Relaxed surfaces of Ba2HfZrN4 (P4/nmm)

Miller indices refer to the conventional cell with roughly a = 4.2 Å, c = 16.8 Å. A slab's termination, or an adsorbate's site, needn't be the most stable one. Unless it was free, the lattice is the bulk crystal's, which may come from another functional.

A (001) slab (4 Ba, 2 Hf, 8 N and 2 Zr atoms), relaxed in r2SCAN with the first 4 atoms held:
16
Lattice="4.1507 0 0 0 4.1507 0 0 0 30.0524" pbc="T T F"
N 1.038 1.038 13.489
Ba 3.113 3.113 13.706
Ba 1.038 1.038 16.253
N 3.113 3.113 16.466
Ba 1.038 1.038 7.843
N 3.113 3.113 8.128
Hf 3.113 3.113 10.09
N 3.113 1.038 10.804
N 1.038 3.113 10.804
Hf 1.038 1.038 11.514
Zr 3.113 3.113 18.46
N 3.113 1.038 19.203
N 1.038 3.113 19.203
Zr 1.038 1.038 19.949
N 1.038 1.038 21.929
Ba 3.113 3.113 22.206

A (100) slab (12 Ba, 6 Hf, 24 N and 6 Zr atoms), relaxed in r2SCAN:
48
Lattice="4.1507 0 0 0 16.7991 0 0 0 26.1768" pbc="T T F"
N 3.113 0.373 7.908
Ba 1.038 13.878 7.932
Zr 1.038 1.098 7.999
Ba 1.038 5.547 7.969
N 3.113 8.781 7.979
Hf 1.038 9.459 8.082
N 1.038 3.015 8.391
N 1.038 11.371 8.432
N 3.113 14.243 9.641
N 3.113 5.873 9.686
Zr 3.113 16.251 9.849
N 1.038 0.229 9.937
Hf 3.113 7.861 9.906
N 1.038 8.588 9.985
Ba 3.113 3.072 10.059
Ba 3.113 11.472 10.086
N 3.113 0.042 12.034
Ba 1.038 5.5 12.025
N 3.113 8.464 12.05
Ba 1.038 13.892 12.016
Zr 1.038 0.786 12.095
Hf 1.038 9.168 12.11
N 1.038 2.762 12.324
N 1.038 11.13 12.319
N 3.113 5.669 13.857
N 3.113 14.037 13.853
Hf 3.113 7.631 14.067
N 1.038 8.335 14.127
Zr 3.113 16.013 14.082
N 1.038 16.757 14.143
Ba 3.113 2.908 14.161
Ba 3.113 11.3 14.151
Ba 1.038 5.327 16.091
Ba 1.038 13.727 16.118
N 3.113 8.211 16.191
N 3.113 16.57 16.24
Zr 1.038 0.548 16.328
Hf 1.038 8.938 16.271
N 1.038 2.556 16.536
N 1.038 10.926 16.491
N 3.113 5.428 17.745
N 3.113 13.784 17.786
Hf 3.113 7.34 18.095
Ba 3.113 2.921 18.244
N 1.038 8.018 18.198
Ba 3.113 11.252 18.208
Zr 3.113 15.701 18.178
N 1.038 16.426 18.269

A (101) slab (12 Ba, 6 Hf, 24 N and 6 Zr atoms), relaxed in r2SCAN:
48
Lattice="4.1507 0 0 0 17.3043 0 0 0 28.4884" pbc="T T F"
Ba 1.038 2.505 8.085
N 1.038 4.84 9.088
N 1.038 16.409 9.148
Hf 1.038 6.789 9.172
N 3.113 7.466 9.218
Zr 3.113 16.969 9.373
N 3.113 1.693 9.545
Ba 1.038 10.749 9.952
Ba 3.113 4.364 10.679
N 1.038 13.14 10.942
Zr 1.038 15.124 10.982
N 1.038 7.236 11.21
N 3.113 15.951 11.189
Hf 3.113 7.967 11.289
N 3.113 9.964 11.537
Ba 1.038 1.465 11.914
Ba 3.113 12.645 12.546
N 1.038 4.182 12.86
Hf 1.038 6.143 13.123
N 3.113 6.843 13.218
N 1.038 15.516 13.194
Zr 3.113 16.237 13.373
N 3.113 0.907 13.66
Ba 1.038 9.782 13.898
Ba 3.113 3.54 14.591
N 1.038 12.415 14.828
Zr 1.038 14.389 15.115
N 1.038 6.479 15.27
N 3.113 15.111 15.294
Hf 3.113 7.179 15.366
N 3.113 9.14 15.628
Ba 1.038 0.677 15.942
Ba 3.113 11.856 16.575
N 1.038 3.358 16.951
Hf 1.038 5.355 17.199
N 3.113 6.086 17.279
N 1.038 14.675 17.299
N 3.113 0.182 17.547
Zr 3.113 15.502 17.506
Ba 1.038 8.958 17.809
Ba 3.113 2.573 18.536
N 1.038 11.629 18.943
Zr 1.038 13.657 19.115
N 1.038 5.856 19.271
Hf 3.113 6.533 19.317
N 3.113 14.217 19.34
N 3.113 8.482 19.4
Ba 3.113 10.817 20.404

A (102) slab (12 Ba, 6 Hf, 24 N and 6 Zr atoms), relaxed in r2SCAN:
48
Lattice="4.1507 0 0 0 18.7383 0 0 0 26.2518" pbc="T T F"
Ba 1.038 0.333 8.083
Ba 1.038 9.596 8.117
N 1.038 15.437 8.408
N 1.038 6.078 8.489
Zr 3.113 15.95 8.747
Hf 3.113 6.544 8.821
N 3.113 17.909 9.342
N 3.113 8.481 9.407
N 1.038 2.499 9.481
N 1.038 11.815 9.465
Zr 1.038 13.757 9.902
Hf 1.038 4.414 9.967
N 3.113 5.139 10.331
N 3.113 14.534 10.283
Ba 3.113 1.637 10.948
Ba 3.113 10.998 10.96
Ba 1.038 7.776 11.643
Ba 1.038 17.159 11.586
N 1.038 13.649 12.147
N 1.038 4.307 12.178
Hf 3.113 4.941 12.492
Zr 3.113 14.327 12.47
N 1.038 0.924 13.03
N 1.038 10.253 13.067
N 3.113 6.782 13.222
N 3.113 16.191 13.185
Hf 1.038 2.764 13.759
Zr 1.038 12.116 13.782
N 3.113 3.398 14.074
N 3.113 12.794 14.105
Ba 3.113 18.667 14.609
Ba 3.113 9.284 14.666
Ba 1.038 6.068 15.304
Ba 1.038 15.446 15.292
N 1.038 2.566 15.92
N 1.038 11.91 15.969
Hf 3.113 3.292 16.284
Zr 3.113 12.687 16.35
N 3.113 5.206 16.771
N 3.113 14.629 16.787
N 1.038 17.962 16.844
N 1.038 8.534 16.91
Hf 1.038 1.161 17.43
Zr 1.038 10.494 17.505
N 3.113 1.627 17.763
N 3.113 11.006 17.844
Ba 3.113 16.847 18.134
Ba 3.113 7.372 18.168

A (102) slab (8 Ba, 4 Hf, 16 N and 4 Zr atoms), relaxed in RPBE:
32
Lattice="4.1921 0 0 0 19.0273 0 0 0 22.5965" pbc="T T F"
Ba 1.048 0.387 8.066
Ba 1.048 9.836 8.101
N 1.048 15.685 8.43
N 1.048 6.18 8.467
Hf 3.144 6.686 8.794
Zr 3.144 16.226 8.757
N 3.144 18.231 9.237
N 3.144 8.675 9.281
N 1.048 2.603 9.549
N 1.048 12.091 9.56
Hf 1.048 4.56 9.994
Zr 1.048 14.061 9.974
N 3.144 5.3 10.371
N 3.144 14.844 10.361
Ba 3.144 1.806 10.981
Ba 3.144 11.328 11.017
Ba 1.048 7.986 11.615
Ba 1.048 17.491 11.579
N 1.048 4.492 12.226
N 1.048 13.975 12.235
Hf 3.144 5.231 12.603
Zr 3.144 14.758 12.623
N 3.144 7.188 13.048
N 3.144 16.728 13.036
N 1.048 1.117 13.315
N 1.048 10.587 13.359
Hf 1.048 3.105 13.803
Zr 1.048 12.593 13.839
N 3.144 3.611 14.129
N 3.144 13.134 14.166
Ba 3.144 9.405 14.53
Ba 3.144 18.982 14.495

A (102) slab with C added as an adsorbate (16 Ba, 1 C, 8 Hf, 32 N and 8 Zr atoms, net moment 0.5 μB), relaxed in RPBE with the first 32 atoms held:
65
Lattice="8.3842 0 0 0 19.0273 0 0 0 22.5965" pbc="T T F"
Ba 1.048 0.387 6.816
Ba 5.24 0.387 6.816
Ba 1.048 9.836 6.851
Ba 5.24 9.836 6.851
N 1.048 6.18 7.217
N 5.24 6.18 7.217
N 1.048 15.685 7.18
N 5.24 15.685 7.18
Hf 3.144 6.686 7.544
Hf 7.336 6.686 7.544
Zr 3.144 16.226 7.507
Zr 7.336 16.226 7.507
N 3.144 8.675 8.031
N 7.336 8.675 8.031
N 3.144 18.231 7.987
N 7.336 18.231 7.987
N 1.048 2.603 8.299
N 5.24 2.603 8.299
N 1.048 12.091 8.31
N 5.24 12.091 8.31
Hf 1.048 4.56 8.744
Hf 5.24 4.56 8.744
Zr 1.048 14.061 8.724
Zr 5.24 14.061 8.724
N 3.144 5.3 9.121
N 7.336 5.3 9.121
N 3.144 14.844 9.111
N 7.336 14.844 9.111
Ba 3.144 1.806 9.731
Ba 7.336 1.806 9.731
Ba 3.144 11.328 9.767
Ba 7.336 11.328 9.767
Ba 1.057 17.897 10.015
Ba 5.239 8.014 10.321
Ba 1.047 7.984 10.412
Ba 5.272 17.237 10.368
N 1.046 13.371 10.874
N 5.241 4.478 10.957
N 1.048 4.556 10.985
N 5.242 14.133 11.018
Hf 3.16 5.229 11.333
Hf 7.32 5.229 11.333
Zr 2.761 14.606 11.429
Zr 7.704 14.595 11.423
N 3.184 7.176 11.798
N 7.296 7.176 11.798
N 1.049 1.201 11.923
N 5.234 10.688 12.025
N 5.243 1.055 12.057
C 1.025 16.126 12.07
N 8.148 16.669 12.122
N 2.284 16.663 12.151
N 1.047 10.317 12.322
Hf 1.049 3.146 12.534
Hf 5.24 3.078 12.507
Zr 5.236 12.673 12.527
Zr 1.046 12.311 12.692
N 3.162 3.563 12.837
N 7.319 3.562 12.838
N 3.077 13.106 12.873
N 7.396 13.095 12.872
Ba 3.036 0.201 13.337
Ba 7.445 0.21 13.342
Ba 7.254 9.264 13.349
Ba 3.222 9.259 13.352

A (102) slab with C added as an adsorbate (16 Ba, 1 C, 8 Hf, 32 N and 8 Zr atoms, net moment 0.9 μB), relaxed in RPBE with the first 32 atoms held:
65
Lattice="8.3842 0 0 0 19.0273 0 0 0 22.5965" pbc="T T F"
Ba 1.048 0.387 6.816
Ba 5.24 0.387 6.816
Ba 1.048 9.836 6.851
Ba 5.24 9.836 6.851
N 1.048 6.18 7.217
N 5.24 6.18 7.217
N 1.048 15.685 7.18
N 5.24 15.685 7.18
Hf 3.144 6.686 7.544
Hf 7.336 6.686 7.544
Zr 3.144 16.226 7.507
Zr 7.336 16.226 7.507
N 3.144 8.675 8.031
N 7.336 8.675 8.031
N 3.144 18.231 7.987
N 7.336 18.231 7.987
N 1.048 2.603 8.299
N 5.24 2.603 8.299
N 1.048 12.091 8.31
N 5.24 12.091 8.31
Hf 1.048 4.56 8.744
Hf 5.24 4.56 8.744
Zr 1.048 14.061 8.724
Zr 5.24 14.061 8.724
N 3.144 5.3 9.121
N 7.336 5.3 9.121
N 3.144 14.844 9.111
N 7.336 14.844 9.111
Ba 3.144 1.806 9.731
Ba 7.336 1.806 9.731
Ba 3.144 11.328 9.767
Ba 7.336 11.328 9.767
Ba 1.049 8.236 10.078
Ba 5.245 8.089 10.319
Ba 5.24 17.501 10.314
Ba 1.048 17.458 10.382
N 1.047 4.25 10.903
N 5.24 13.896 10.965
N 1.048 13.993 10.993
N 5.24 4.675 11.062
Hf 3.032 5.097 11.375
Hf 7.446 5.096 11.374
Zr 3.17 14.714 11.361
Zr 7.31 14.714 11.361
N 3.182 16.667 11.804
N 7.298 16.666 11.805
N 5.24 1.114 11.934
N 5.241 10.404 11.928
N 1.048 10.604 11.921
N 1.048 0.964 12.087
N 2.247 6.877 12.195
N 8.222 6.882 12.192
Hf 1.048 2.929 12.539
Zr 5.24 12.445 12.499
Zr 1.048 12.566 12.535
Hf 5.24 3.027 12.555
C 1.043 7.317 12.711
N 3.109 3.517 12.75
N 7.37 3.516 12.751
N 3.169 12.991 12.859
N 7.311 12.991 12.859
Ba 2.94 9.439 13.346
Ba 7.539 9.443 13.348
Ba 3.194 18.891 13.297
Ba 7.286 18.891 13.297

A (102) slab with C added as an adsorbate (16 Ba, 1 C, 8 Hf, 32 N and 8 Zr atoms, net moment 1.6 μB), relaxed in RPBE with the first 32 atoms held:
65
Lattice="8.3842 0 0 0 19.0273 0 0 0 22.5965" pbc="T T F"
Ba 1.048 0.387 6.816
Ba 5.24 0.387 6.816
Ba 1.048 9.836 6.851
Ba 5.24 9.836 6.851
N 1.048 6.18 7.217
N 5.24 6.18 7.217
N 1.048 15.685 7.18
N 5.24 15.685 7.18
Hf 3.144 6.686 7.544
Hf 7.336 6.686 7.544
Zr 3.144 16.226 7.507
Zr 7.336 16.226 7.507
N 3.144 8.675 8.031
N 7.336 8.675 8.031
N 3.144 18.231 7.987
N 7.336 18.231 7.987
N 1.048 2.603 8.299
N 5.24 2.603 8.299
N 1.048 12.091 8.31
N 5.24 12.091 8.31
Hf 1.048 4.56 8.744
Hf 5.24 4.56 8.744
Zr 1.048 14.061 8.724
Zr 5.24 14.061 8.724
N 3.144 5.3 9.121
N 7.336 5.3 9.121
N 3.144 14.844 9.111
N 7.336 14.844 9.111
Ba 3.144 1.806 9.731
Ba 7.336 1.806 9.731
Ba 3.144 11.328 9.767
Ba 7.336 11.328 9.767
Ba 1.056 17.582 10.296
Ba 5.232 17.582 10.296
Ba 1.032 8.05 10.519
Ba 5.257 8.05 10.518
N 1.042 4.375 10.966
N 5.246 4.375 10.966
N 1.042 14.101 10.974
N 5.246 14.101 10.974
Hf 3.144 4.959 11.321
Hf 7.336 5.179 11.331
Zr 3.144 14.833 11.342
Zr 7.336 14.888 11.329
N 7.336 16.853 11.723
N 7.336 7.148 11.76
N 3.144 16.792 11.761
N 1.015 1.048 12.054
N 5.273 1.048 12.055
N 0.958 10.786 12.147
N 5.33 10.786 12.146
N 3.145 6.84 12.184
Hf 1.003 3.002 12.568
Hf 5.285 3.002 12.569
Zr 0.982 12.783 12.591
Zr 5.306 12.783 12.591
N 3.144 3.466 12.802
C 3.145 7.902 12.803
N 7.336 3.571 12.867
N 3.144 13.184 12.937
N 7.336 13.388 12.956
Ba 7.336 9.523 13.339
Ba 3.144 18.939 13.272
Ba 7.336 18.88 13.301
Ba 3.144 10.404 13.755

A (102) slab (16 Ba, 8 Hf, 32 N and 8 Zr atoms), relaxed in RPBE with the first 32 atoms held:
64
Lattice="8.3842 0 0 0 19.0273 0 0 0 22.5965" pbc="T T F"
Ba 1.048 0.387 6.816
Ba 5.24 0.387 6.816
Ba 1.048 9.836 6.851
Ba 5.24 9.836 6.851
N 1.048 6.18 7.217
N 5.24 6.18 7.217
N 1.048 15.685 7.18
N 5.24 15.685 7.18
Hf 3.144 6.686 7.544
Hf 7.336 6.686 7.544
Zr 3.144 16.226 7.507
Zr 7.336 16.226 7.507
N 3.144 8.675 8.031
N 7.336 8.675 8.031
N 3.144 18.231 7.987
N 7.336 18.231 7.987
N 1.048 2.603 8.299
N 5.24 2.603 8.299
N 1.048 12.091 8.31
N 5.24 12.091 8.31
Hf 1.048 4.56 8.744
Hf 5.24 4.56 8.744
Zr 1.048 14.061 8.724
Zr 5.24 14.061 8.724
N 3.144 5.3 9.121
N 7.336 5.3 9.121
N 3.144 14.844 9.111
N 7.336 14.844 9.111
Ba 3.144 1.806 9.731
Ba 7.336 1.806 9.731
Ba 3.144 11.328 9.767
Ba 7.336 11.328 9.767
Ba 1.048 17.496 10.332
Ba 5.24 17.497 10.332
Ba 1.048 7.991 10.368
Ba 5.24 7.991 10.368
N 1.048 4.493 10.976
N 5.24 4.493 10.976
N 1.048 13.976 10.985
N 5.24 13.975 10.985
Hf 3.144 5.233 11.353
Hf 7.336 5.233 11.353
Zr 3.144 14.76 11.372
Zr 7.336 14.76 11.372
N 3.144 7.19 11.798
N 7.336 7.19 11.798
N 3.143 16.73 11.787
N 7.336 16.73 11.787
N 1.048 1.118 12.065
N 5.241 1.118 12.065
N 1.048 10.588 12.111
N 5.24 10.589 12.111
Hf 1.048 3.107 12.552
Hf 5.24 3.107 12.552
Zr 1.048 12.596 12.589
Zr 5.24 12.595 12.59
N 3.144 3.611 12.879
N 7.336 3.611 12.879
N 3.144 13.135 12.917
N 7.336 13.135 12.917
Ba 3.144 18.987 13.247
Ba 7.336 18.988 13.247
Ba 3.144 9.409 13.282
Ba 7.336 9.408 13.282
